Relaxed point defects in Zr4SiTe2 (Pnma)

Each is one defect in a periodic cell, named by the atoms that it adds and removes. Nearby atoms may have rearranged, and its site needn't be the most stable one. Unless it was free, the lattice is the bulk crystal's, which may come from another functional.

One interstitial H atom (HSi8Te16Zr32), relaxed in r2SCAN with the lattice free:
57
Lattice="0 7.6322 0 -0.0053 0 11.4732 14.1567 -19.0804 -0.0065" pbc="T T T"
Zr 1.142 0.958 0.302
Zr 1.142 4.78 0.302
Te 10.485 -8.579 1.128
Te 10.491 -12.396 1.172
Te 6.177 -4.763 1.195
Te 6.177 -0.947 1.194
Zr 3.208 -0.947 1.489
Zr 3.21 2.869 1.483
Zr 8.408 -10.486 2.001
Zr 8.408 -6.673 2.001
Si 0.41 2.869 1.966
Si 0.413 6.685 1.97
Zr 12.467 -14.304 2.386
Zr 12.467 -10.487 2.386
Zr 5.384 -6.672 3.365
Zr 5.384 -2.855 3.365
Si 7.484 -8.579 3.785
Si 7.489 -4.763 3.785
Zr 1.33 0.962 3.754
Zr 1.33 4.776 3.754
Zr 10.295 -12.396 4.287
Zr 10.285 -8.579 4.265
Te 13.257 -16.212 4.554
Te 13.266 -12.396 4.558
Te 3.407 -0.947 4.623
Te 3.407 2.869 4.622
Zr 8.217 -10.486 5.453
Zr 8.217 -6.673 5.453
Zr 5.928 -4.763 6.035
Zr 5.928 -0.947 6.034
Te 10.742 -14.305 6.853
Te 10.742 -10.486 6.853
Te 0.898 0.965 6.921
Te 0.898 4.772 6.921
Zr 3.862 -2.855 7.224
Zr 3.862 0.961 7.224
Zr 12.826 -16.212 7.725
Zr 12.825 -12.396 7.714
Si 6.661 -6.673 7.704
Si 6.661 -2.854 7.704
Zr 8.762 -8.579 8.127
Zr 8.743 -4.763 8.123
Zr 1.682 -0.947 9.094
Zr 1.7 2.869 9.093
Si 13.777 -18.098 9.515
Si 13.777 -14.325 9.515
H 11.664 -12.396 9.514
Zr 5.734 -4.763 9.49
Zr 5.737 -0.947 9.495
Zr 10.934 -14.308 9.99
Zr 10.934 -10.483 9.99
Te 7.968 -10.487 10.299
Te 7.968 -6.672 10.299
Te 3.663 -2.852 10.366
Te 3.663 0.957 10.366
Zr 12.998 -16.212 11.184
Zr 12.992 -12.396 11.167
